Relaxed point defects in Bi3Ga5O12 (Ia-3d)

Each is one defect in a periodic cell, named by the atoms that it adds and removes. Nearby atoms may have rearranged, and its site needn't be the most stable one. Unless it was free, the lattice is the bulk crystal's, which may come from another functional.

One interstitial Cu atom (Bi12CuGa20O48, charge +1), loosely relaxed in r2SCAN:
81
Lattice="6.267 6.267 -6.267 6.267 6.267 6.267 6.267 -6.267 -6.267" pbc="T T T"
O 12.087 0.37 -10.624
Cu 11.254 1.963 -10.003
Ga 10.93 -0.321 -9.26
O 13.879 2.537 -9.036
O 9.8 1.132 -8.719
Ga 12.554 3.12 -7.86
O 8.723 3.541 -7.553
O 8.124 -0.395 -6.924
O 11.904 1.839 -6.679
O 13.177 4.405 -6.67
O 6.902 -4.377 -6.591
Ga 9.475 -1.528 -6.331
Bi 9.42 1.573 -6.274
Ga 9.387 4.711 -6.267
Bi 15.656 4.694 -6.273
Ga 12.525 6.242 -6.27
Ga 18.787 6.271 -6.256
O 6.927 1.877 -5.903
O 10.711 -0.355 -5.627
O 8.126 5.911 -5.611
O 14.366 6.623 -5.625
O 8.888 -2.677 -4.987
O 14.981 2.713 -4.991
O 10.046 3.525 -5.007
Bi 6.673 -2.79 -4.827
Ga 6.263 3.135 -4.705
Bi 12.535 3.131 -4.719
O 6.707 -0.542 -4.43
O 12.91 0.677 -4.403
O 12.134 5.6 -4.426
O 9.022 1.305 -3.799
O 15.983 4.884 -3.815
O 9.805 7.562 -3.809
O 4.986 2.447 -3.534
O 7.539 3.807 -3.533
O 13.78 8.72 -3.489
Bi 4.696 0.076 -3.179
Ga 9.399 3.149 -3.161
Ga 10.962 6.265 -3.153
Bi 10.971 0.028 -3.122
Ga 7.865 0.051 -3.091
Bi 7.834 6.258 -3.144
Bi 14.07 6.257 -3.134
Ga 9.464 9.404 -3.095
O 4.936 -2.536 -2.751
O 11.231 2.473 -2.746
O 13.791 3.748 -2.742
O 9.02 -1.261 -2.461
O 2.769 1.275 -2.459
O 9.776 4.992 -2.505
O 12.135 6.933 -1.871
O 6.644 0.652 -1.842
O 5.946 5.516 -1.785
Ga 12.503 3.113 -1.573
Bi 6.314 3.108 -1.549
Bi 12.495 9.41 -1.535
O 8.73 2.753 -1.314
O 3.821 3.545 -1.325
O 10.081 8.998 -1.268
O 4.399 -0.37 -0.653
O 10.664 0.405 -0.628
O 8.125 6.648 -0.65
O 11.906 4.453 -0.408
Bi 3.204 1.541 0.019
Ga 9.34 1.561 -0.026
Bi 9.385 4.695 -0.011
Ga 6.299 6.266 0.03
Ga 12.531 6.333 -0.041
Ga 9.398 7.825 0.004
O 5.608 1.844 0.402
O 6.951 4.396 0.418
O 11.87 10.664 0.367
O 10.696 6.665 0.663
O 9.841 2.778 1.277
Ga 6.256 3.128 1.582
O 8.977 5.06 2.463
O 4.998 3.812 2.761
Ga 9.223 3.279 3.138
Ga 9.362 9.354 3.129
Ga 7.809 6.316 3.155
O 6.643 5.662 4.433

One interstitial Cu atom (Bi12CuGa20O48, charge +3), loosely relaxed in r2SCAN:
81
Lattice="6.267 6.267 -6.267 6.267 6.267 6.267 6.267 -6.267 -6.267" pbc="T T T"
Ga 12.521 0.013 -12.512
O 12.031 0.456 -10.614
Cu 11.32 2.041 -9.987
Ga 10.951 -0.378 -9.274
O 13.834 2.615 -9.094
O 9.957 1.196 -8.872
Ga 12.567 3.151 -7.823
O 8.706 3.544 -7.552
O 8.148 -0.357 -6.929
O 11.927 1.85 -6.675
O 13.188 4.422 -6.653
O 6.919 -4.332 -6.528
Ga 9.489 -1.504 -6.369
Ga 9.37 4.707 -6.258
Bi 15.661 4.701 -6.252
Ga 12.539 6.246 -6.264
Bi 9.425 1.585 -6.206
O 6.944 1.866 -5.866
O 10.72 -0.354 -5.621
O 8.117 5.918 -5.588
O 14.371 6.633 -5.608
O 8.808 -2.616 -4.993
O 14.978 2.695 -4.976
O 10.031 3.519 -4.994
Bi 6.708 -2.796 -4.834
Ga 6.279 3.138 -4.684
Bi 12.566 3.099 -4.705
O 6.748 -0.661 -4.417
O 12.909 0.691 -4.397
O 12.185 5.643 -4.383
O 9.007 1.304 -3.812
O 15.981 4.865 -3.814
O 9.792 7.583 -3.8
O 4.993 2.432 -3.529
O 7.551 3.829 -3.517
O 13.751 8.721 -3.465
Bi 4.686 0.129 -3.196
Bi 14.076 6.272 -3.168
Ga 7.881 0.032 -3.063
Bi 10.977 0.024 -3.098
Ga 9.41 3.148 -3.137
Bi 7.87 6.195 -3.14
Ga 10.967 6.296 -3.141
Ga 9.468 9.408 -3.065
O 4.917 -2.591 -2.763
O 11.236 2.48 -2.723
O 13.796 3.761 -2.73
O 2.788 1.271 -2.452
O 9.775 5.014 -2.514
O 9.041 -1.264 -2.437
O 6.639 0.652 -1.851
O 12.161 6.925 -1.863
O 5.96 5.501 -1.789
Ga 12.518 3.109 -1.568
Bi 6.329 3.1 -1.534
Bi 12.491 9.411 -1.518
O 8.732 2.758 -1.297
O 3.832 3.533 -1.315
O 10.075 8.991 -1.253
O 4.401 -0.374 -0.621
O 10.677 0.412 -0.612
O 8.131 6.641 -0.649
O 12.012 4.424 -0.32
Bi 3.259 1.515 0.023
Ga 9.352 1.564 -0.01
Bi 9.328 4.689 0.047
Ga 6.298 6.274 0.027
Ga 12.555 6.342 -0.043
Ga 9.409 7.811 0.021
O 5.607 1.844 0.409
O 6.973 4.398 0.436
O 11.892 10.681 0.401
O 10.728 6.662 0.687
O 9.825 2.786 1.304
Ga 6.244 3.133 1.589
O 8.968 5.076 2.458
O 4.983 3.811 2.765
Ga 9.166 3.307 3.139
Ga 9.359 9.355 3.14
Ga 7.804 6.329 3.162
O 6.645 5.681 4.45

One interstitial Cu atom (Bi12CuGa20O48, charge -1), loosely relaxed in r2SCAN:
81
Lattice="6.267 6.267 -6.267 6.267 6.267 6.267 6.267 -6.267 -6.267" pbc="T T T"
O 12.003 0.068 -10.539
Cu 11.093 1.667 -9.644
Ga 10.882 -0.812 -9.105
O 13.955 2.562 -9.02
O 9.856 0.654 -8.486
Ga 12.39 3.052 -7.995
O 10.141 -2.343 -7.798
O 8.821 3.555 -7.579
O 8.053 -0.382 -6.845
O 13.09 4.347 -6.7
O 11.898 1.836 -6.6
O 6.776 -4.41 -6.488
Ga 9.414 -1.526 -6.305
Bi 9.448 1.518 -6.302
Ga 9.424 4.709 -6.263
Bi 15.598 4.7 -6.328
Ga 12.523 6.229 -6.276
Ga 18.741 6.237 -6.213
O 6.904 1.903 -5.925
O 14.371 6.626 -5.672
O 10.698 -0.36 -5.618
O 8.146 5.94 -5.65
O 8.903 -2.71 -5.013
O 14.926 2.662 -5.032
O 10.093 3.535 -5.003
Bi 12.521 3.149 -4.774
Ga 6.283 3.183 -4.734
Bi 6.383 -2.961 -4.646
O 6.613 -0.43 -4.407
O 12.906 0.649 -4.395
O 12.144 5.594 -4.44
O 15.833 4.864 -3.995
O 9.849 7.567 -3.893
O 9.037 1.305 -3.818
O 7.583 3.809 -3.566
O 4.976 2.723 -3.533
O 13.95 8.743 -3.519
Ga 3.184 -2.851 -3.16
Bi 4.748 0.173 -3.193
Ga 15.545 3.088 -3.197
Ga 9.42 3.152 -3.179
Ga 10.962 6.263 -3.178
Ga 7.866 0.043 -3.139
Bi 10.994 0.039 -3.119
Bi 14.103 6.236 -3.104
Bi 7.744 6.292 -3.114
O 5.005 -1.944 -2.705
O 11.225 2.45 -2.701
O 13.768 3.792 -2.665
O 9.034 -1.248 -2.52
O 9.775 4.999 -2.522
O 2.672 1.381 -2.402
O 12.121 6.943 -1.889
O 6.679 0.643 -1.839
O 6.104 5.468 -1.756
Bi 12.542 9.391 -1.572
Bi 6.399 3.075 -1.523
Ga 12.486 3.117 -1.509
O 8.734 2.734 -1.336
O 10.129 8.993 -1.328
O 8.117 6.675 -0.676
O 4.383 -0.29 -0.557
O 10.634 0.357 -0.619
O 11.804 4.483 -0.437
Bi 9.462 4.738 -0.074
Ga 9.394 7.853 -0.068
Ga 9.366 1.572 -0.019
Ga 12.508 6.322 -0.031
Bi 3.161 1.532 0.085
Ga 6.319 6.24 0.059
O 11.879 10.628 0.262
O 5.655 1.865 0.403
O 6.973 4.382 0.426
O 10.676 6.693 0.601
O 9.985 2.815 1.195
Ga 6.349 3.107 1.604
O 9.01 5.14 2.419
O 5.054 3.804 2.743
Ga 3.22 3.157 3.103
Ga 7.832 6.347 3.167
O 6.659 5.684 4.437

One interstitial Cu atom (Bi12CuGa20O48, atomic moments summing to 0.8 μB), loosely relaxed in r2SCAN:
81
Lattice="6.267 6.267 -6.267 6.267 6.267 6.267 6.267 -6.267 -6.267" pbc="T T T"
O 12.109 0.308 -10.639
Cu 11.228 2.017 -10.107
Ga 10.946 -0.312 -9.293
O 13.92 2.547 -9.026
O 9.854 1.138 -8.734
Ga 12.54 3.134 -7.918
O 8.695 3.557 -7.544
O 8.124 -0.394 -6.894
O 11.915 1.851 -6.705
O 13.183 4.391 -6.674
O 6.875 -4.415 -6.641
Ga 9.473 -1.541 -6.302
Bi 9.436 1.565 -6.295
Ga 9.39 4.71 -6.259
Bi 15.642 4.688 -6.277
Ga 12.533 6.232 -6.255
Ga 18.785 6.261 -6.258
O 6.921 1.864 -5.885
O 10.708 -0.328 -5.639
O 8.127 5.903 -5.601
O 14.364 6.615 -5.614
O 9.123 -2.749 -4.951
O 14.974 2.71 -4.989
O 10.051 3.513 -5.012
Bi 6.711 -2.81 -4.929
Ga 6.254 3.134 -4.701
Bi 12.546 3.119 -4.746
O 6.634 -0.499 -4.389
O 12.906 0.685 -4.409
O 12.162 5.589 -4.407
O 9.014 1.293 -3.816
O 15.974 4.888 -3.814
O 9.833 7.53 -3.792
O 4.981 2.493 -3.522
O 7.538 3.802 -3.539
O 13.797 8.726 -3.479
Ga 9.39 3.136 -3.171
Bi 7.84 6.27 -3.157
Bi 4.693 0.01 -3.133
Ga 7.855 0.047 -3.093
Bi 10.971 0.028 -3.114
Ga 10.974 6.232 -3.136
Bi 14.096 6.261 -3.123
Ga 9.497 9.389 -3.082
O 11.222 2.46 -2.757
O 13.784 3.764 -2.738
O 4.864 -2.372 -2.632
O 9.027 -1.253 -2.46
O 2.747 1.299 -2.45
O 9.769 4.97 -2.524
O 12.146 6.913 -1.862
O 6.648 0.635 -1.823
O 5.94 5.511 -1.798
Bi 6.292 3.124 -1.556
Ga 12.488 3.12 -1.583
Bi 12.511 9.395 -1.525
O 8.72 2.737 -1.333
O 3.82 3.555 -1.323
O 10.092 8.992 -1.254
O 8.111 6.657 -0.655
O 4.413 -0.368 -0.597
O 10.646 0.395 -0.629
O 11.795 4.46 -0.456
Bi 3.243 1.549 0.034
Ga 9.32 1.556 -0.038
Bi 9.404 4.704 -0.036
Ga 6.299 6.269 0.019
Ga 12.517 6.321 -0.023
Ga 9.386 7.818 0.006
O 11.865 10.648 0.349
O 5.62 1.842 0.421
O 6.907 4.401 0.412
O 10.678 6.655 0.659
O 9.759 2.797 1.255
Ga 6.265 3.135 1.595
O 8.949 5.075 2.456
O 5.044 3.818 2.816
Ga 9.363 9.355 3.136
Ga 9.226 3.326 3.152
Ga 7.805 6.342 3.161
O 6.639 5.663 4.431

One interstitial Cu atom (Bi12CuGa20O48, charge +2, atomic moments summing to 0.9 μB), loosely relaxed in r2SCAN:
81
Lattice="6.267 6.267 -6.267 6.267 6.267 6.267 6.267 -6.267 -6.267" pbc="T T T"
O 12.021 0.417 -10.619
Cu 11.287 1.997 -9.95
Ga 10.935 -0.39 -9.263
O 13.846 2.549 -9.047
O 9.907 1.136 -8.777
Ga 12.568 3.137 -7.829
O 8.701 3.539 -7.552
O 8.142 -0.365 -6.941
O 11.923 1.838 -6.672
O 13.175 4.421 -6.658
O 6.909 -4.363 -6.587
Ga 9.481 -1.513 -6.364
Bi 9.433 1.577 -6.257
Ga 9.37 4.708 -6.266
Bi 15.653 4.7 -6.266
Ga 12.524 6.247 -6.27
O 6.934 1.875 -5.895
O 10.716 -0.359 -5.63
O 8.11 5.914 -5.605
O 14.364 6.632 -5.621
O 8.826 -2.632 -4.999
O 14.971 2.694 -4.993
O 10.034 3.526 -5.005
Bi 6.679 -2.775 -4.852
Ga 6.269 3.135 -4.701
Bi 12.545 3.115 -4.713
O 6.738 -0.589 -4.443
O 12.905 0.678 -4.403
O 12.155 5.624 -4.407
O 9.013 1.304 -3.814
O 15.977 4.856 -3.83
O 9.787 7.57 -3.814
O 4.985 2.43 -3.541
O 7.541 3.813 -3.529
O 13.77 8.722 -3.488
Bi 4.69 0.112 -3.201
Ga 9.399 3.146 -3.156
Ga 10.957 6.281 -3.152
Bi 14.074 6.264 -3.163
Ga 7.872 0.043 -3.083
Bi 10.968 0.019 -3.121
Bi 7.848 6.234 -3.143
Ga 9.449 9.401 -3.083
O 13.789 3.752 -2.75
O 4.903 -2.6 -2.73
O 11.226 2.474 -2.745
O 9.019 -1.269 -2.454
O 2.78 1.267 -2.465
O 9.767 5.005 -2.508
O 6.639 0.652 -1.853
O 12.144 6.937 -1.881
O 5.958 5.495 -1.788
Ga 12.508 3.106 -1.584
Bi 6.327 3.099 -1.54
Bi 12.48 9.409 -1.532
O 8.732 2.753 -1.303
O 3.823 3.541 -1.332
O 10.073 8.993 -1.266
O 8.136 6.625 -0.652
O 4.388 -0.368 -0.639
O 10.662 0.402 -0.629
O 11.972 4.453 -0.395
Ga 12.546 6.346 -0.059
Ga 12.51 0.013 0.01
Bi 3.216 1.526 0.008
Ga 9.349 1.561 -0.014
Bi 9.368 4.692 0.012
Ga 6.3 6.264 0.027
Ga 9.4 7.816 0.004
O 5.6 1.843 0.401
O 6.966 4.391 0.424
O 11.875 10.672 0.38
O 10.71 6.662 0.665
O 9.866 2.76 1.307
Ga 6.243 3.129 1.582
O 8.969 5.068 2.452
O 4.973 3.806 2.748
Ga 9.181 3.306 3.142
Ga 9.352 9.347 3.125
Ga 7.801 6.318 3.155
O 6.637 5.668 4.435
